Relaxed crystal structures

LaNi4Ga (Cmmm), relaxed in r2SCAN:
{"group": "Cmmm", "cell": {"a": 5.121, "b": 8.486, "c": 4.021}, "sites": [["La", "2a", 0, 0, 0], ["Ni", "4i", 0, 0.3297, 0], ["Ni", "4f", 0.25, 0.25, 0.5], ["Ga", "2c", 0.5, 0, 0.5]]}

YNi4Ga (Cmmm), relaxed in r2SCAN:
{"group": "Cmmm", "cell": {"a": 4.954, "b": 8.397, "c": 3.975}, "sites": [["Y", "2a", 0, 0, 0], ["Ni", "4i", 0, 0.3304, 0], ["Ni", "4f", 0.25, 0.25, 0.5], ["Ga", "2c", 0.5, 0, 0.5]]}

Y4GaSb (I4mm), relaxed in r2SCAN:
{"group": "I4mm", "cell": {"a": 4.499, "c": 16.397}, "sites": [["Y", "4b", 0, 0.5, 0], ["Y", "2a", 0, 0, 0.3323], ["Y", "2a", 0, 0, 0.6924], ["Sb", "2a", 0, 0, 0.1435], ["Ga", "2a", 0, 0, 0.8747]]}

Sc4GaAs (I422), relaxed in r2SCAN:
{"group": "I422", "cell": {"a": 6.635, "c": 5.728}, "sites": [["Sc", "8j", 0.1666, 0.6666, 0.25], ["Ga", "2a", 0, 0, 0], ["As", "2b", 0, 0, 0.5]]}

Ti4GaAs (I422), relaxed in r2SCAN:
{"group": "I422", "cell": {"a": 6.175, "c": 5.069}, "sites": [["Ti", "8j", 0.1514, 0.6514, 0.25], ["Ga", "2a", 0, 0, 0], ["As", "2b", 0, 0, 0.5]]}
